Relaxed structures: P3121 GaPO4(10-12) on P3221 SiO2(01-11)

1 cell of GaPO4(10-12) on 2 of SiO2(01-11), with [1-210] along [2-1-10]; the film is strained by +0.7% and −1.3% in the plane and +0.3% along its normal. The learned potential PET-MAD placed the film on the substrate, for up to three pairs of terminations. DFT then relaxed up to 6 Å on each side of the interface, with the rest of the substrate held and the rest of the film rigid, and the same atoms of each slab alone.

The interface (18 Ga, 144 O, 18 P and 36 Si atoms), relaxed in r2SCAN+rVV10:
216
Lattice="4.874 0 0 0 13.6808 0 0 0 53.76" pbc="T T F"
O 3.545 5.478 7.059
O 1.108 12.318 7.059
O 1.809 3.472 7.858
O 4.245 10.313 7.858
Si 2.731 4.816 8.173
Si 0.294 11.656 8.173
O 4.761 1.616 8.323
O 2.324 8.456 8.323
Si 1.31 2.265 8.744
Si 3.747 9.106 8.744
O 2.303 0.99 8.872
O 4.74 7.83 8.872
Si 3.807 0.562 9.029
O 1.646 5.864 8.962
Si 1.37 7.403 9.029
O 4.083 12.705 8.962
O 3.58 4.306 9.531
O 1.143 11.146 9.531
O 1.1 2.708 10.304
O 3.537 9.549 10.304
O 4.152 0.84 10.975
O 1.715 7.68 10.975
Si 3.594 4.703 11.063
Si 1.157 11.543 11.063
O 4.586 5.973 11.346
O 2.149 12.813 11.346
Si 0.173 2.236 11.496
Si 2.61 9.077 11.496
O 2.179 5.136 11.697
O 4.616 11.976 11.697
O 4.017 3.386 11.925
Si 1.16 6.329 11.917
O 1.58 10.226 11.925
Si 3.597 13.17 11.917
O 1.107 1.922 12.752
O 3.544 8.762 12.752
O 1.107 6.646 13.492
O 3.544 13.487 13.492
Si 1.132 2.183 14.347
Si 3.569 9.024 14.347
O 4.112 5.115 14.496
O 1.675 11.955 14.496
O 2.092 3.444 14.668
O 4.529 10.285 14.668
Si 0.173 6.402 14.783
Si 2.61 13.242 14.783
O 4.529 2.519 14.898
O 2.092 9.36 14.898
O 1.675 0.849 15.07
O 4.112 7.689 15.07
Si 3.569 3.78 15.219
Si 1.132 10.621 15.219
O 1.107 6.158 16.074
O 3.544 12.998 16.074
O 3.544 4.042 16.814
O 1.107 10.882 16.814
Si 1.132 6.419 17.669
Si 3.569 13.259 17.669
O 1.675 2.51 17.817
O 4.112 9.351 17.817
O 4.529 0.84 17.99
O 2.092 7.68 17.99
Si 2.61 3.797 18.105
Si 0.173 10.638 18.105
O 4.529 6.755 18.22
O 2.092 13.595 18.22
O 1.675 5.085 18.392
O 4.112 11.925 18.392
Si 1.132 1.176 18.54
Si 3.569 8.016 18.54
O 3.544 3.553 19.395
O 1.107 10.393 19.395
O 1.107 1.437 20.136
O 3.544 8.277 20.136
Si 3.554 3.803 20.996
O 1.478 6.801 20.951
Si 1.271 10.771 20.965
O 4.484 5.089 21.265
Si 2.566 7.899 21.342
O 2.347 11.906 21.288
O 2.068 4.205 21.485
Si 0.355 1.3 21.569
O 4.692 11.005 21.564
O 4.359 13.6 21.606
O 4.169 2.514 21.722
Si 1.075 5.44 21.811
O 1.769 9.358 21.895
Si 3.744 12.217 22.123
O 3.45 7.405 22.542
O 1.557 1.297 22.622
O 1.11 5.837 23.352
Si 1.362 9.595 23.705
O 3.626 12.063 23.718
O 1.343 11.163 23.842
O 4.83 8.965 23.937
Si 3.695 7.841 24.08
Si 1.599 1.458 24.262
O 2.43 8.747 24.509
O 0.093 1.747 24.66
O 2.654 2.579 24.702
Si 2.348 12.123 24.786
O 1.975 13.663 24.82
Si 0.529 5.648 24.893
O 4.01 6.534 24.893
O 0.165 4.113 25.083
Si 4.043 2.849 25.552
O 1.52 6.436 25.817
O 2.306 11.4 26.207
O 3.251 3.997 26.663
O 4.134 1.764 26.898
O 0.001 12.932 26.908
O 3.884 8.058 27.213
Ga 2.289 7.125 27.272
P 0.101 0.632 27.569
O 1.563 1.046 27.585
Ga 1.084 11.545 27.591
P 3.218 4.42 28.129
O 4.681 10.287 28.051
O 1.317 8.367 28.151
O 2.371 5.665 28.313
P 4.723 8.764 28.305
O 4.626 4.758 28.662
O 4.293 0.564 28.946
Ga 2.734 1.524 28.93
O 2.591 3.331 29.006
O 1.914 12.059 29.147
O 4.246 8.334 29.7
O 1.865 0.989 30.412
O 0.03 2.794 30.524
Ga 0.045 4.617 30.472
O 2.186 10.004 30.531
P 2.42 11.523 30.5
O 3.908 11.86 30.662
O 1.664 5.297 30.828
Ga 3.306 8.757 31.24
P 0.917 1.806 31.285
O 1.698 12.137 31.705
O 3.914 5.441 31.79
O 4.854 0.825 31.961
P 2.451 5.873 31.993
O 2.298 7.402 31.987
Ga 0.008 12.685 31.998
O 1.76 2.618 32.26
O 4.332 9.531 32.563
O 1.897 5.356 33.324
O 4.198 12.262 33.626
O 2.412 0.374 33.923
Ga 2.446 2.194 33.888
O 4.731 7.48 33.896
P 0.011 9.01 33.893
O 1.476 9.446 33.98
O 4.153 2.764 34.142
Ga 0.91 6.19 34.617
P 3.313 13.029 34.617
O 4.156 9.616 35.095
O 1.478 2.929 35.256
P 0.014 3.368 35.343
O 4.735 4.896 35.337
Ga 2.445 10.18 35.348
O 2.417 12 35.311
O 4.197 0.112 35.61
O 1.895 7.025 35.912
O 4.334 2.85 36.674
O 1.761 9.756 36.976
O 2.294 4.975 37.246
P 2.448 6.504 37.243
Ga 0.009 13.369 37.237
O 3.913 6.94 37.329
O 4.849 11.549 37.273
O 1.716 0.258 37.492
Ga 3.347 3.685 37.967
P 0.876 10.523 37.966
O 1.719 7.111 38.445
O 3.915 0.423 38.606
P 2.451 0.862 38.692
O 2.298 2.391 38.687
Ga 0.008 7.674 38.698
O 4.854 9.495 38.661
O 1.76 11.288 38.96
O 4.332 4.519 39.262
O 1.897 0.344 40.023
O 4.198 7.25 40.326
O 4.731 2.469 40.595
P 0.011 3.998 40.592
O 2.412 9.044 40.623
Ga 2.446 10.864 40.587
O 1.476 4.434 40.679
O 4.182 11.526 40.772
Ga 0.987 1.254 41.299
P 3.311 8.007 41.342
O 4.101 4.545 41.8
O 2.371 6.985 41.995
P 0.003 12.079 42.016
O 4.859 13.598 42.035
Ga 2.405 5.184 42.085
O 1.527 11.624 42.071
O 4.143 8.766 42.353
O 2.102 2.09 42.492
O 4.247 11.533 43.285
O 1.459 4.723 43.608
P 2.771 1.597 43.806
O 4.241 2.041 43.804
O 2.641 0.09 43.865
Ga 2.597 11.971 43.919
O 4.698 6.614 44.106
Ga 4.62 8.447 44.133
O 1.419 9.15 44.089
Ga 0.565 3.234 44.506
P 0.89 5.773 44.831
O 2.018 2.227 44.979
O 3.581 9.4 45.246
O 1.918 11.235 45.334
P 2.06 9.621 45.449
O 2.002 6.436 45.489
O 0.118 4.606 45.573
O 1.417 9.16 46.673

The strained slab of P3121 GaPO4(10-12) alone (18 Ga, 72 O and 18 P atoms), relaxed in r2SCAN+rVV10:
108
Lattice="4.874 0 0 0 13.6808 0 0 0 33.6" pbc="T T F"
O 2.631 5.71 6.881
O 4.419 12.978 7.087
O 3.925 8.194 7.311
O 1.103 1.221 7.395
Ga 2.285 7.476 7.537
O 3.634 1.823 7.551
P 4.608 0.669 7.776
O 1.273 8.922 7.935
P 2.703 5.199 8.353
P 4.68 8.969 8.397
O 4.208 10.415 8.401
Ga 2.162 2.102 8.565
O 1.883 3.924 8.578
O 4.15 4.995 8.84
Ga 4.803 12.089 8.758
O 2.097 6.449 9.069
O 4.505 0.217 9.267
O 1.728 11.933 9.339
O 4.471 8.323 9.791
O 1.838 1.367 10.224
Ga 4.871 4.691 10.496
P 2.349 11.417 10.632
O 4.747 2.881 10.684
O 2.219 9.904 10.696
O 3.876 11.819 10.691
O 1.692 5.1 10.991
P 0.875 1.894 11.306
Ga 3.42 8.657 11.283
O 3.957 5.534 11.858
O 1.713 12.054 11.874
O 0.001 0.821 12.016
P 2.472 5.869 12.047
O 2.319 7.398 12.041
Ga 0.03 12.681 12.052
O 1.782 2.614 12.314
O 4.353 9.527 12.617
O 1.918 5.351 13.378
O 4.219 12.257 13.68
Ga 2.467 2.19 13.942
P 0.033 9.005 13.947
O 2.433 0.37 13.977
O 4.753 7.476 13.95
O 1.497 9.441 14.034
O 4.174 2.759 14.196
Ga 0.931 6.186 14.672
P 3.334 13.025 14.671
O 4.178 9.612 15.149
O 1.5 2.924 15.31
P 0.035 3.363 15.397
O 4.756 4.892 15.391
Ga 2.467 10.175 15.402
O 2.438 11.996 15.365
O 4.218 0.108 15.664
O 1.916 7.021 15.966
O 4.355 2.846 16.728
O 1.782 9.752 17.03
O 2.315 4.97 17.3
P 2.47 6.5 17.297
O 4.87 11.545 17.327
Ga 0.03 13.365 17.291
O 3.934 6.936 17.383
O 1.737 0.254 17.546
Ga 3.368 3.68 18.021
P 0.897 10.519 18.02
O 1.74 7.106 18.499
O 3.937 0.419 18.66
P 2.472 0.858 18.747
O 2.319 2.386 18.741
O 0.001 9.491 18.715
Ga 0.03 7.67 18.752
O 1.782 11.283 19.014
O 4.353 4.515 19.316
O 1.918 0.34 20.078
O 4.219 7.246 20.38
O 4.753 2.465 20.649
P 0.033 3.994 20.646
Ga 2.467 10.859 20.641
O 1.497 4.43 20.733
O 2.433 9.039 20.677
O 4.203 11.522 20.826
Ga 1.008 1.249 21.353
P 3.332 8.003 21.396
O 4.122 4.541 21.854
O 2.392 6.981 22.049
Ga 2.426 5.18 22.139
O 1.549 11.62 22.125
P 0.024 12.074 22.07
O 0.006 13.594 22.089
O 4.165 8.762 22.407
O 2.123 2.086 22.546
O 4.269 11.528 23.339
O 1.48 4.719 23.662
O 2.663 0.086 23.919
P 2.792 1.592 23.86
O 4.263 2.036 23.858
Ga 2.619 11.967 23.973
O 1.441 9.146 24.143
O 4.72 6.61 24.16
Ga 4.642 8.443 24.187
Ga 0.587 3.229 24.56
P 0.911 5.769 24.885
O 2.04 2.223 25.033
O 3.602 9.395 25.3
O 1.939 11.231 25.388
O 2.024 6.432 25.544
P 2.082 9.617 25.503
O 0.139 4.602 25.627
O 1.438 9.156 26.727
